Relaxed structures from a DFT study of the bcc W(110) / 7 N atoms per nm² / fcc Cu(111) junction

They can include metastable forms and reference structures, such as a clean host or a free molecule. Learned potentials proposed many of the starting structures, and made any amorphous part.

The stack (Cu90N7W70), relaxed in r2SCAN under constraints:
167
Lattice="8.8611 0 0 -2.2153 11.2348 0 0 0 33" pbc="T T F"
W 2.215 0 6.5
W 6.646 0 6.5
W 0 1.605 6.5
W 4.431 1.605 6.5
W 2.215 3.21 6.5
W 6.646 3.21 6.5
W 0 4.815 6.5
W 4.431 4.815 6.5
W 2.215 6.42 6.5
W 6.646 6.42 6.5
W 0 8.025 6.5
W 4.431 8.025 6.5
W 2.215 9.63 6.5
W 6.646 9.63 6.5
W 0 0 8.741
W 4.431 0 8.741
W 2.215 1.605 8.741
W 6.646 1.605 8.741
W 0 3.21 8.741
W 4.431 3.21 8.741
W 2.215 4.815 8.741
W 6.646 4.815 8.741
W 0 6.42 8.741
W 4.431 6.42 8.741
W 2.215 8.025 8.741
W 6.646 8.025 8.741
W 0 9.63 8.741
W 4.431 9.63 8.741
W 6.652 0 11.002
W -0.004 1.603 10.982
W 4.435 1.604 10.985
W 2.215 3.203 10.972
W 6.643 3.204 10.977
W -0.011 4.812 10.976
W 4.44 4.815 10.964
W 2.208 6.421 10.963
W 6.645 6.417 10.979
W -0.006 8.028 11
W 4.43 8.031 10.99
W 2.218 9.631 10.987
W 6.646 9.637 10.993
W 0.001 11.229 10.994
W 0.009 0.006 13.245
W 4.458 0.007 13.249
W 2.217 1.609 13.213
W -0.019 3.197 13.206
W 4.452 3.195 13.212
W 2.218 4.799 13.152
W -0.005 6.395 13.208
W 4.418 6.414 13.176
W 2.226 8.034 13.222
W 6.632 8.009 13.249
W 0.01 9.643 13.248
W 4.448 9.637 13.245
W 6.668 1.637 13.255
W 6.653 4.811 13.252
W 2.149 3.222 15.338
W 2.141 6.374 15.337
N 6.626 8.018 15.347
W 2.457 0.041 15.435
N 4.507 0.01 15.369
W 6.577 0.023 15.436
W 4.407 4.874 15.399
W -0.152 8.052 15.43
W 0.038 1.624 15.519
W 0.134 4.717 15.476
W 4.573 7.925 15.507
W 4.475 1.958 15.598
W 6.772 3.194 15.619
W 6.836 6.078 15.595
W 2.29 9.289 15.565
W 6.638 9.963 15.573
N 3.628 3.469 16.646
N 3.722 6.403 16.584
N 1.433 7.781 16.596
N 0.887 0.131 16.666
N 5.935 4.774 16.741
Cu 6.056 1.313 17.82
Cu 3.854 9.945 17.801
Cu 8.137 0.053 17.93
Cu 8.216 2.585 17.939
Cu 1.455 3.824 17.947
Cu 3.885 0.021 17.986
Cu 1.615 1.354 18.006
Cu -0.675 5.058 18.019
Cu 6.001 8.76 18.043
Cu -0.607 9.961 17.952
Cu 1.479 6.274 18.056
Cu -0.736 7.506 18.073
Cu 3.733 4.994 18.164
Cu 6.014 6.249 18.223
Cu 3.848 7.512 18.197
Cu 1.595 8.818 18.203
Cu 3.809 2.456 18.251
Cu 6.024 3.7 18.311
Cu 6.762 0.006 20.002
Cu 2.359 0.031 20.052
Cu 0.112 1.27 20.058
Cu 4.582 1.257 20.148
Cu 2.275 2.53 20.134
Cu 0.076 3.769 20.099
Cu 2.275 5.013 20.126
Cu 0.083 6.273 20.139
Cu 0.083 8.777 20.131
Cu 4.537 8.772 20.137
Cu 2.362 10.015 20.124
Cu 6.767 10.036 20.082
Cu 6.782 2.468 20.164
Cu 4.518 3.773 20.235
Cu 6.767 5.013 20.237
Cu 4.522 6.245 20.214
Cu 2.307 7.495 20.176
Cu 6.731 7.534 20.173
Cu 0.886 0.029 22.165
Cu 5.319 0.014 22.178
Cu 7.525 1.244 22.182
Cu 3.085 1.266 22.187
Cu 0.851 2.513 22.19
Cu 5.303 2.508 22.226
Cu 7.516 3.749 22.224
Cu 3.056 3.761 22.22
Cu 0.851 5.011 22.199
Cu 3.063 6.255 22.227
Cu 7.511 6.278 22.228
Cu 0.853 7.522 22.209
Cu 5.287 7.519 22.224
Cu -1.354 8.777 22.202
Cu 3.081 8.759 22.21
Cu 0.875 10.02 22.184
Cu 5.305 10.012 22.172
Cu 5.293 5.013 22.255
Cu 3.841 0.014 24.263
Cu 8.272 0.014 24.263
Cu 1.626 1.262 24.263
Cu 6.057 1.262 24.263
Cu 3.841 2.51 24.263
Cu 8.272 2.51 24.263
Cu 1.626 3.759 24.263
Cu 6.057 3.759 24.263
Cu -0.589 5.007 24.263
Cu 3.841 5.007 24.263
Cu 1.626 6.255 24.263
Cu 6.057 6.255 24.263
Cu -0.589 7.503 24.263
Cu 3.841 7.503 24.263
Cu 1.626 8.752 24.263
Cu 6.057 8.752 24.263
Cu -0.589 10 24.263
Cu 3.841 10 24.263
Cu 2.393 0.014 26.329
Cu 6.824 0.014 26.329
Cu 0.178 1.262 26.329
Cu 4.608 1.262 26.329
Cu 2.393 2.51 26.329
Cu 6.824 2.51 26.329
Cu 0.178 3.759 26.329
Cu 4.608 3.759 26.329
Cu 2.393 5.007 26.329
Cu 6.824 5.007 26.329
Cu 0.178 6.255 26.329
Cu 4.608 6.255 26.329
Cu 2.393 7.503 26.329
Cu 6.824 7.503 26.329
Cu 0.178 8.752 26.329
Cu 4.608 8.752 26.329
Cu 2.393 10 26.329
Cu 6.824 10 26.329

The stack (Cu90N7W69), relaxed in r2SCAN under constraints:
166
Lattice="8.8611 0 0 -2.2153 11.2348 0 0 0 33" pbc="T T F"
W 2.215 0 6.5
W 6.646 0 6.5
W 0 1.605 6.5
W 4.431 1.605 6.5
W 2.215 3.21 6.5
W 6.646 3.21 6.5
W 0 4.815 6.5
W 4.431 4.815 6.5
W 2.215 6.42 6.5
W 6.646 6.42 6.5
W 0 8.025 6.5
W 4.431 8.025 6.5
W 2.215 9.63 6.5
W 6.646 9.63 6.5
W 0 0 8.741
W 4.431 0 8.741
W 2.215 1.605 8.741
W 6.646 1.605 8.741
W 0 3.21 8.741
W 4.431 3.21 8.741
W 2.215 4.815 8.741
W 6.646 4.815 8.741
W 0 6.42 8.741
W 4.431 6.42 8.741
W 2.215 8.025 8.741
W 6.646 8.025 8.741
W 0 9.63 8.741
W 4.431 9.63 8.741
W 0.022 8.029 10.942
W 2.21 0.007 10.977
W 6.644 0 10.991
W -0.007 1.6 10.995
W 4.422 1.608 10.986
W 2.202 3.203 11.001
W 6.645 3.216 11
W -0.007 4.807 10.986
W 4.43 4.815 10.996
W 2.214 6.406 10.982
W 6.65 6.406 10.981
W 4.425 8.023 10.975
W 2.219 9.642 10.978
W 6.645 9.633 10.97
W 6.77 8.034 13.112
W 4.435 0.014 13.234
W 2.201 1.579 13.231
W 6.631 1.608 13.217
W 4.419 3.199 13.211
W 2.223 4.818 13.234
W 0.017 6.404 13.196
W 4.415 6.461 13.231
W 2.186 8.032 13.212
W 4.415 9.587 13.231
W 0.023 9.656 13.197
W -0.021 3.212 13.267
W 6.607 4.849 13.292
W 6.622 11.206 13.261
N 5.245 8.032 14.454
W 2.177 3.164 15.403
W 6.654 3.207 15.449
N 0.007 3.252 15.428
W 2.363 6.448 15.443
W -0.002 8.086 15.396
W 6.56 0.161 15.5
W 0.018 1.3 15.502
W 4.372 1.602 15.47
W 4.376 4.611 15.505
W -0.04 5.199 15.517
W 2.372 9.589 15.451
W 0.001 11.058 15.516
W 6.187 6.607 15.573
W 6.206 9.473 15.582
N 4.272 9.524 16.338
N 4.275 6.483 16.351
N -0.884 6.63 16.606
N 1.712 8.028 16.607
N -0.856 9.505 16.592
Cu 2.245 1.695 17.613
Cu 4.459 0.406 17.748
Cu 6.682 1.715 17.696
Cu 4.454 3.014 17.711
Cu 0.057 3.013 17.82
Cu 2.261 4.324 17.755
Cu 4.642 7.998 17.796
Cu 0.019 0.498 17.944
Cu 6.656 4.235 17.869
Cu 0.074 5.462 18.137
Cu 4.496 5.518 18.061
Cu 0.066 10.501 18.134
Cu 4.499 10.467 18.062
Cu 6.744 6.733 18.187
Cu 2.265 6.751 18.154
Cu 0.073 7.984 18.179
Cu 2.275 9.225 18.164
Cu 6.75 9.241 18.183
Cu 0.862 1.738 19.94
Cu 5.266 1.733 19.862
Cu 3.056 2.988 19.853
Cu 7.477 2.972 19.924
Cu 3.076 0.53 20
Cu 7.475 0.5 20.022
Cu 0.858 4.198 20.015
Cu 5.26 4.216 19.993
Cu 7.47 5.439 20.13
Cu 3.043 5.459 20.076
Cu 5.262 6.732 20.095
Cu 3.097 7.978 20.111
Cu 5.261 9.216 20.092
Cu -1.386 10.511 20.142
Cu 3.045 10.502 20.082
Cu 0.839 6.721 20.167
Cu -1.361 7.978 20.187
Cu 0.839 9.244 20.165
Cu 4.487 2.969 22.047
Cu 0.061 0.517 22.126
Cu 4.5 0.505 22.106
Cu 2.281 1.749 22.062
Cu 6.695 1.74 22.062
Cu 0.057 2.976 22.071
Cu 2.287 4.209 22.102
Cu 6.703 4.201 22.121
Cu 4.508 5.459 22.13
Cu 4.507 10.485 22.134
Cu 0.08 5.455 22.152
Cu 2.311 6.72 22.155
Cu 6.72 6.714 22.165
Cu 0.09 7.978 22.19
Cu 4.522 7.973 22.155
Cu 2.309 9.231 22.154
Cu 6.719 9.237 22.166
Cu 0.081 10.501 22.155
Cu 1.523 0.492 24.184
Cu 5.954 0.492 24.184
Cu 3.739 1.74 24.184
Cu 8.169 1.74 24.184
Cu 1.523 2.989 24.184
Cu 5.954 2.989 24.184
Cu -0.692 4.237 24.184
Cu 3.739 4.237 24.184
Cu 1.523 5.485 24.184
Cu 5.954 5.485 24.184
Cu -0.692 6.733 24.184
Cu 3.739 6.733 24.184
Cu 1.523 7.982 24.184
Cu 5.954 7.982 24.184
Cu -0.692 9.23 24.184
Cu 3.739 9.23 24.184
Cu 1.523 10.478 24.184
Cu 5.954 10.478 24.184
Cu 2.972 0.492 26.25
Cu 7.402 0.492 26.25
Cu 0.756 1.74 26.25
Cu 5.187 1.74 26.25
Cu 2.972 2.989 26.25
Cu 7.402 2.989 26.25
Cu 0.756 4.237 26.25
Cu 5.187 4.237 26.25
Cu 2.972 5.485 26.25
Cu 7.402 5.485 26.25
Cu 0.756 6.733 26.25
Cu 5.187 6.733 26.25
Cu -1.459 7.982 26.25
Cu 2.972 7.982 26.25
Cu 0.756 9.23 26.25
Cu 5.187 9.23 26.25
Cu -1.459 10.478 26.25
Cu 2.972 10.478 26.25

The stack (Cu90N7W70), relaxed in r2SCAN under constraints:
167
Lattice="8.8611 0 0 -2.2153 11.2348 0 0 0 33" pbc="T T F"
W 2.215 0 6.5
W 6.646 0 6.5
W 0 1.605 6.5
W 4.431 1.605 6.5
W 2.215 3.21 6.5
W 6.646 3.21 6.5
W 0 4.815 6.5
W 4.431 4.815 6.5
W 2.215 6.42 6.5
W 6.646 6.42 6.5
W 0 8.025 6.5
W 4.431 8.025 6.5
W 2.215 9.63 6.5
W 6.646 9.63 6.5
W 0 0 8.741
W 4.431 0 8.741
W 2.215 1.605 8.741
W 6.646 1.605 8.741
W 0 3.21 8.741
W 4.431 3.21 8.741
W 2.215 4.815 8.741
W 6.646 4.815 8.741
W 0 6.42 8.741
W 4.431 6.42 8.741
W 2.215 8.025 8.741
W 6.646 8.025 8.741
W 0 9.63 8.741
W 4.431 9.63 8.741
W -0.005 1.605 10.973
W 4.435 1.594 10.971
W 2.223 3.205 10.977
W 6.639 3.209 10.981
W 0.001 4.817 10.987
W 4.432 4.816 11.007
W 2.223 6.422 10.998
W 6.644 6.426 10.996
W -0.004 8.027 10.987
W 4.439 8.03 10.986
W 2.214 9.625 10.984
W 6.641 9.63 10.975
W 0.001 11.228 10.975
W 4.427 11.23 10.958
W 4.414 0.003 13.22
W 2.215 1.588 13.195
W 6.632 1.581 13.213
W -0.004 3.188 13.198
W 4.427 3.181 13.245
W 2.204 4.79 13.237
W 6.658 4.839 13.243
W 0.029 6.436 13.216
W 2.213 8.061 13.224
W -0.01 9.637 13.219
W 4.407 9.649 13.226
W 6.634 11.228 13.19
W 4.411 6.459 13.256
W 6.647 8.045 13.252
N 6.631 4.894 15.343
W 0.094 1.527 15.394
W 2.109 3.189 15.447
W -0.166 4.83 15.387
N 4.384 6.442 15.365
W 2.176 0.004 15.455
W 6.612 0.001 15.501
W 4.291 1.528 15.514
W 6.736 2.899 15.482
W 4.562 4.481 15.533
W 2.313 6.325 15.487
W 0.108 7.98 15.459
W 2.084 9.724 15.531
W 6.665 9.723 15.464
W 6.381 6.844 15.644
W 4.256 8.419 15.559
N 0.63 6.266 16.574
N 7.393 1.43 16.725
N 5.097 2.97 16.741
N 2.858 4.627 16.657
N -1.489 8.197 16.674
Cu 1.703 1.348 17.729
Cu -0.51 10.022 17.832
Cu 3.833 9.953 17.824
Cu 1.656 11.232 17.762
Cu 6.192 11.228 17.821
Cu -0.509 2.668 17.943
Cu 5.943 8.746 17.987
Cu 1.633 8.759 17.968
Cu 1.637 3.793 18.107
Cu -0.606 5.085 18.14
Cu 3.785 7.526 18.096
Cu 6.035 1.155 18.157
Cu 3.844 2.442 18.187
Cu 6.076 3.829 18.211
Cu 5.997 6.282 18.246
Cu 3.824 5.074 18.282
Cu 1.597 6.327 18.271
Cu -0.62 7.543 18.285
Cu 2.447 0.072 19.944
Cu 0.226 1.288 19.988
Cu -1.975 10.032 19.999
Cu 2.456 10.052 20.011
Cu 2.399 2.528 20.133
Cu 0.187 3.775 20.132
Cu 0.234 8.84 20.134
Cu 4.637 8.788 20.105
Cu 4.694 11.232 20.088
Cu 4.65 1.258 20.165
Cu 6.867 2.506 20.153
Cu 4.615 3.769 20.227
Cu 2.369 5.037 20.239
Cu 6.837 5.033 20.205
Cu 0.163 6.307 20.25
Cu 4.586 6.298 20.236
Cu 2.4 7.568 20.188
Cu 6.815 7.563 20.237
Cu 0.987 0.046 22.114
Cu 5.425 0.033 22.189
Cu 3.179 1.283 22.186
Cu 7.638 1.273 22.178
Cu 0.954 2.523 22.19
Cu 5.404 2.523 22.228
Cu 3.161 3.773 22.24
Cu 7.604 3.775 22.221
Cu 0.933 5.026 22.239
Cu 5.381 5.034 22.244
Cu 5.375 7.546 22.237
Cu 0.956 7.557 22.241
Cu -1.236 8.808 22.21
Cu 3.185 8.803 22.188
Cu 5.427 10.027 22.18
Cu 0.988 10.059 22.156
Cu 3.152 6.292 22.254
Cu 7.584 6.287 22.252
Cu 3.94 0.036 24.269
Cu 8.37 0.036 24.269
Cu 1.724 1.284 24.269
Cu 6.155 1.284 24.269
Cu -0.491 2.532 24.269
Cu 3.94 2.532 24.269
Cu 1.724 3.781 24.269
Cu 6.155 3.781 24.269
Cu -0.491 5.029 24.269
Cu 3.94 5.029 24.269
Cu 1.724 6.277 24.269
Cu 6.155 6.277 24.269
Cu -0.491 7.526 24.269
Cu 3.94 7.526 24.269
Cu 1.724 8.774 24.269
Cu 6.155 8.774 24.269
Cu -0.491 10.022 24.269
Cu 3.94 10.022 24.269
Cu 2.491 0.036 26.334
Cu 6.922 0.036 26.334
Cu 0.276 1.284 26.334
Cu 4.707 1.284 26.334
Cu 2.491 2.532 26.334
Cu 6.922 2.532 26.334
Cu 0.276 3.781 26.334
Cu 4.707 3.781 26.334
Cu 2.491 5.029 26.334
Cu 6.922 5.029 26.334
Cu 0.276 6.277 26.334
Cu 4.707 6.277 26.334
Cu 2.491 7.526 26.334
Cu 6.922 7.526 26.334
Cu 0.276 8.774 26.334
Cu 4.707 8.774 26.334
Cu -1.939 10.022 26.334
Cu 2.491 10.022 26.334

The stack (Cu90N7W69), relaxed in r2SCAN under constraints:
166
Lattice="8.8611 0 0 -2.2153 11.2348 0 0 0 33" pbc="T T F"
W 2.215 0 6.5
W 6.646 0 6.5
W 0 1.605 6.5
W 4.431 1.605 6.5
W 2.215 3.21 6.5
W 6.646 3.21 6.5
W 0 4.815 6.5
W 4.431 4.815 6.5
W 2.215 6.42 6.5
W 6.646 6.42 6.5
W 0 8.025 6.5
W 4.431 8.025 6.5
W 2.215 9.63 6.5
W 6.646 9.63 6.5
W 0 0 8.741
W 4.431 0 8.741
W 2.215 1.605 8.741
W 6.646 1.605 8.741
W 0 3.21 8.741
W 4.431 3.21 8.741
W 2.215 4.815 8.741
W 6.646 4.815 8.741
W 0 6.42 8.741
W 4.431 6.42 8.741
W 2.215 8.025 8.741
W 6.646 8.025 8.741
W 0 9.63 8.741
W 4.431 9.63 8.741
W 2.213 0.001 10.999
W 6.647 0.002 11.012
W -0.001 1.602 10.995
W 4.431 1.601 10.98
W 2.213 3.2 10.974
W 6.648 3.198 10.987
W -0.001 4.811 10.971
W 4.432 4.815 10.958
W 2.207 6.421 10.961
W 6.645 6.427 10.971
W 0.003 8.027 10.979
W 4.431 8.034 10.979
W 2.214 9.628 10.986
W 6.651 9.631 10.987
W 2.204 1.604 13.229
W 4.42 3.205 13.218
W 2.223 4.819 13.154
W 6.631 4.819 13.162
W -0.012 6.396 13.237
W 4.414 6.426 13.194
W 2.206 8.028 13.21
W 6.662 8.032 13.211
W 4.44 9.608 13.245
W 2.209 11.232 13.243
W 6.652 1.623 13.272
W 0.004 3.247 13.26
W -0.012 9.606 13.25
W 6.643 11.231 13.257
N 2.179 11.216 15.341
W 2.347 0.059 15.441
W 2.015 3.295 15.414
N 0.037 3.406 15.38
W 6.911 3.353 15.425
W 4.446 4.894 15.359
N -0.086 6.226 15.357
W 1.882 6.328 15.443
W 6.749 6.369 15.366
W 4.569 7.871 15.41
W 4.236 11.221 15.443
W 4.43 1.957 15.524
W 6.585 9.607 15.527
W 0.029 1.349 15.55
W -0.104 8.267 15.583
W 2.269 9.256 15.556
N 2.707 4.836 16.526
N 5.231 3.467 16.551
N 2.953 7.637 16.591
N 5.822 11.124 16.64
Cu 5.884 4.954 17.792
Cu -0.835 6.174 17.848
Cu 5.811 7.411 17.788
Cu 3.345 1.145 17.918
Cu 1.231 2.351 17.937
Cu 1.259 7.467 17.944
Cu 1.092 9.915 17.879
Cu -1.045 11.134 17.87
Cu 5.683 2.331 18.048
Cu 3.472 3.586 17.995
Cu 7.992 3.665 17.97
Cu 1.325 4.908 18.007
Cu 3.652 6.171 17.963
Cu -1.02 8.668 17.953
Cu 3.311 11.136 18.036
Cu 7.824 1.214 18.081
Cu 3.473 8.727 18.091
Cu 5.599 9.856 18.104
Cu 1.974 1.132 20.034
Cu 2.024 3.633 20.046
Cu 6.457 3.658 20.022
Cu -0.159 4.924 20.001
Cu 4.265 4.891 20.003
Cu 6.468 6.145 19.955
Cu 2.06 6.178 20.024
Cu -0.184 7.41 19.998
Cu 4.267 7.399 20.032
Cu -0.246 9.901 20.027
Cu 1.939 11.136 20.049
Cu 6.409 1.151 20.091
Cu -0.202 2.413 20.055
Cu 4.203 2.388 20.055
Cu 6.431 8.635 20.054
Cu 1.987 8.672 20.067
Cu 4.198 9.904 20.112
Cu 6.433 11.142 20.087
Cu 3.451 1.159 22.113
Cu 7.888 1.16 22.122
Cu 1.244 2.402 22.111
Cu 5.671 2.418 22.116
Cu 3.464 3.662 22.108
Cu 7.898 3.665 22.097
Cu 1.253 4.903 22.099
Cu 5.687 4.905 22.086
Cu -0.968 6.149 22.075
Cu 3.472 6.144 22.098
Cu 1.242 7.388 22.105
Cu 5.684 7.384 22.1
Cu -0.968 8.637 22.097
Cu 3.457 8.63 22.124
Cu 1.231 9.89 22.117
Cu 5.671 9.89 22.135
Cu -0.97 11.138 22.125
Cu 3.439 11.144 22.128
Cu 0.48 1.16 24.166
Cu 4.911 1.16 24.166
Cu 2.696 2.409 24.166
Cu 7.126 2.409 24.166
Cu 0.48 3.657 24.166
Cu 4.911 3.657 24.166
Cu 2.696 4.905 24.166
Cu 7.126 4.905 24.166
Cu 0.48 6.154 24.166
Cu 4.911 6.154 24.166
Cu 2.696 7.402 24.166
Cu 7.126 7.402 24.166
Cu 0.48 8.65 24.166
Cu 4.911 8.65 24.166
Cu -1.735 9.899 24.166
Cu 2.696 9.899 24.166
Cu 0.48 11.147 24.166
Cu 4.911 11.147 24.166
Cu 1.929 1.16 26.231
Cu 6.359 1.16 26.231
Cu -0.287 2.409 26.231
Cu 4.144 2.409 26.231
Cu 1.929 3.657 26.231
Cu 6.359 3.657 26.231
Cu -0.287 4.905 26.231
Cu 4.144 4.905 26.231
Cu 1.929 6.154 26.231
Cu 6.359 6.154 26.231
Cu -0.287 7.402 26.231
Cu 4.144 7.402 26.231
Cu 1.929 8.65 26.231
Cu 6.359 8.65 26.231
Cu -0.287 9.899 26.231
Cu 4.144 9.899 26.231
Cu 1.929 11.147 26.231
Cu 6.359 11.147 26.231

The stack (Cu89N7W69), relaxed in r2SCAN under constraints:
165
Lattice="8.8611 0 0 -2.2153 11.2348 0 0 0 33" pbc="T T F"
W 2.215 0 6.5
W 6.646 0 6.5
W 0 1.605 6.5
W 4.431 1.605 6.5
W 2.215 3.21 6.5
W 6.646 3.21 6.5
W 0 4.815 6.5
W 4.431 4.815 6.5
W 2.215 6.42 6.5
W 6.646 6.42 6.5
W 0 8.025 6.5
W 4.431 8.025 6.5
W 2.215 9.63 6.5
W 6.646 9.63 6.5
W 0 0 8.741
W 4.431 0 8.741
W 2.215 1.605 8.741
W 6.646 1.605 8.741
W 0 3.21 8.741
W 4.431 3.21 8.741
W 2.215 4.815 8.741
W 6.646 4.815 8.741
W 0 6.42 8.741
W 4.431 6.42 8.741
W 2.215 8.025 8.741
W 6.646 8.025 8.741
W 0 9.63 8.741
W 4.431 9.63 8.741
W 0.024 8.027 10.94
W 2.21 0.012 10.977
W 6.644 0 10.987
W -0.007 1.6 10.995
W 4.421 1.608 10.989
W 2.2 3.203 11.006
W 6.645 3.216 11.003
W -0.006 4.807 10.982
W 4.429 4.812 10.996
W 2.218 6.404 10.982
W 6.648 6.406 10.98
W 4.425 8.023 10.974
W 2.221 9.643 10.979
W 6.645 9.635 10.971
W 6.765 8.034 13.108
W 4.438 0.012 13.242
W 2.2 1.577 13.242
W 6.63 1.604 13.22
W 4.415 3.192 13.223
W 2.228 4.817 13.243
W 0.026 6.403 13.184
W 4.413 6.457 13.228
W 2.198 8.033 13.217
W 4.416 9.588 13.235
W 0.03 9.652 13.182
W -0.021 3.217 13.276
W 6.609 4.843 13.286
W 6.624 11.212 13.258
N 5.223 8.031 14.461
N -0.039 3.243 15.405
W 0.021 8.08 15.353
W 6.574 0.194 15.507
W 0.036 1.294 15.521
W 4.355 1.596 15.494
W 2.154 3.163 15.454
W 6.652 3.199 15.454
W 4.382 4.592 15.492
W 0.019 5.199 15.508
W 2.397 6.453 15.484
W 6.195 6.593 15.536
W 2.417 9.59 15.487
W 0.017 11.037 15.506
W 6.197 9.477 15.564
N 4.336 6.414 16.43
N 4.301 9.583 16.422
N -0.917 6.625 16.5
N -0.877 9.488 16.479
N 1.723 8.036 16.576
Cu 1.483 1.754 17.748
Cu 5.864 1.767 17.737
Cu 3.644 3.014 17.732
Cu 3.621 0.475 17.791
Cu 5.846 4.231 17.825
Cu 1.417 4.323 17.827
Cu 8.005 0.53 17.886
Cu 8.099 3 17.867
Cu 3.535 5.492 17.998
Cu -1.065 8.029 18.025
Cu 3.513 10.524 18.004
Cu -0.876 5.466 18.069
Cu 1.363 6.777 18.075
Cu 5.575 6.774 18.075
Cu 5.534 9.2 18.076
Cu 1.33 9.266 18.079
Cu -0.932 10.564 18.063
Cu -0.071 1.74 19.945
Cu 4.338 1.771 19.881
Cu 2.13 3.014 19.897
Cu 6.553 3.01 19.93
Cu 2.116 0.53 19.99
Cu 6.531 0.525 19.987
Cu -0.099 4.239 20.002
Cu 4.329 4.256 19.961
Cu 2.089 5.499 20.04
Cu 6.493 5.508 20.031
Cu 2.077 10.528 20.041
Cu 6.481 10.489 20.04
Cu -0.136 6.772 20.061
Cu 4.243 6.767 20.092
Cu 2.072 8.016 20.085
Cu 6.463 8 20.069
Cu -0.145 9.249 20.062
Cu 4.233 9.256 20.102
Cu 5.746 1.775 22.041
Cu 3.539 3.007 22.034
Cu 3.537 0.541 22.07
Cu 7.965 0.531 22.075
Cu 1.328 1.777 22.051
Cu 7.97 3.003 22.053
Cu 1.324 4.243 22.072
Cu 5.752 4.245 22.068
Cu -0.895 5.497 22.083
Cu 3.535 5.486 22.101
Cu 1.319 6.747 22.11
Cu 5.747 6.747 22.11
Cu -0.904 8.007 22.109
Cu 3.524 8.005 22.124
Cu 1.315 9.27 22.109
Cu 5.744 9.261 22.112
Cu -0.897 10.518 22.086
Cu 3.526 10.527 22.107
Cu 0.555 0.524 24.141
Cu 4.985 0.524 24.141
Cu 2.77 1.772 24.141
Cu 7.201 1.772 24.141
Cu 0.555 3.021 24.141
Cu 4.985 3.021 24.141
Cu 2.77 4.269 24.141
Cu 7.201 4.269 24.141
Cu 0.555 5.517 24.141
Cu 4.985 5.517 24.141
Cu 2.77 6.765 24.141
Cu 7.201 6.765 24.141
Cu 0.555 8.014 24.141
Cu 4.985 8.014 24.141
Cu -1.66 9.262 24.141
Cu 2.77 9.262 24.141
Cu 0.555 10.51 24.141
Cu 4.985 10.51 24.141
Cu 2.003 0.524 26.206
Cu 6.434 0.524 26.206
Cu -0.212 1.772 26.206
Cu 4.218 1.772 26.206
Cu 2.003 3.021 26.206
Cu 6.434 3.021 26.206
Cu -0.212 4.269 26.206
Cu 4.218 4.269 26.206
Cu 2.003 5.517 26.206
Cu 6.434 5.517 26.206
Cu -0.212 6.765 26.206
Cu 4.218 6.765 26.206
Cu 2.003 8.014 26.206
Cu 6.434 8.014 26.206
Cu -0.212 9.262 26.206
Cu 4.218 9.262 26.206
Cu 2.003 10.51 26.206
Cu 6.434 10.51 26.206
